Relaxed structures from a DFT study of gaseous CBr3; name: tribromomethyl radical

They can include metastable forms and fragments. An ion may have rearranged or come apart. Learned potentials proposed many of the starting structures.

The neutral form of CBr3 (3 Br and 1 C atoms, doublet), relaxed in ωB97X-D3(BJ):
4
pbc="F F F"
C -0.038 -0.145 0.135
Br 1.813 -0.163 0.231
Br -0.839 -0.934 -1.339
Br -0.937 1.243 0.973

The cation of CBr3 (3 Br and 1 C atoms, charge +1, singlet), relaxed in ωB97X-D3(BJ):
4
pbc="F F F"
C 0 0 0
Br 1.799 -0.044 0.039
Br -0.904 -1.091 -1.109
Br -0.895 1.136 1.07

The anion of CBr3 (3 Br and 1 C atoms, charge -1, singlet), relaxed in ωB97X-D3(BJ):
4
pbc="F F F"
C -0.189 -0.418 0.453
Br 1.816 -0.251 0.22
Br -0.843 -0.825 -1.42
Br -0.785 1.495 0.747
